Orthorhombic RbCeOSe from first principles

This crystal was modelled from KLaOSe (Pmm2; itself a randomly generated crystal) by replacing K by Rb, then replacing La by Ce.

The DFT code relaxed the cell in PBEsol, with the DFT code's soft PAW datasets, plane waves to 420 eV, Gaussian smearing of 0.1 eV. A copy was also relaxed with the machine-learned potential MACE-MPA-0 and r2SCAN.

Computing times, on virtual CPUs of a shared Intel Xeon (Granite Rapids) server
Method | k-points | One run
PBEsol | 9×7×7 | 2.6 min on 2 CPUs
r2SCAN | 9×7×7 | 2.1 min on 2 CPUs
HSEsol | 5×4×4 | 6.1 min on 2 CPUs
MACE-MPA-0 | n/a | under 1 s on 1 CPU
One run is the wall time to compute the 4-atom cell from scratch, at fixed geometry with those k-points, plus any analysis of its bands, orbitals and charges, which differs between methods.

The density of states is a broadened average over interpolated bands, and can be 20% or more from the value at the Fermi level itself. The Fermi velocity is from interpolated bands, which at times puts it 10 to 20% too low. Bulk RbCeOSe was computed with parallel spins. At its relaxed geometry under PBEsol, the lower of two antiparallel starts ends within 15 meV per magnetic atom, so the true order is left open.

Property | PBEsol | MACE-MPA-0 | r2SCAN
Band gap (eV) | 0.00 | n/a | 0.51
Formation energy (eV/atom) | −1.821 | −1.968 | −2.147
Spin moment per atom (μB) | 0.25 | n/a | 0.25
Volume per atom (Å³) | 30.48 | 33.45 | 31.66
Bulk modulus (GPa) | 29 | 20 | n/a
Density of states at E_F (states/eV per atom) | 1.50 | n/a | n/a
Shear modulus (GPa) | 11 | 11 | n/a
Debye temperature from elasticity (K) | 167 | 169 | n/a
Highest phonon at Γ (cm⁻¹) | 328 | 272 | n/a
Mean Fermi velocity (10⁵ m/s) | 0.4 | n/a | n/a

It has no band gap in PBEsol, and the states at the Fermi level are mainly Ce f.

At 0 K, PBEsol finds no imaginary vibration at the zone centre.

The crystal is orthorhombic (Pmm2). Its primitive cell in fractional coordinates:
a, b, c = 3.953, 5.419, 5.691 Å; α, β, γ = 90°, 90°, 90°
O 0.5 0 0.8128
Rb 0.5 0.5 0.6058
Se 0 0.5 0.1349
Ce 0 0 0.9763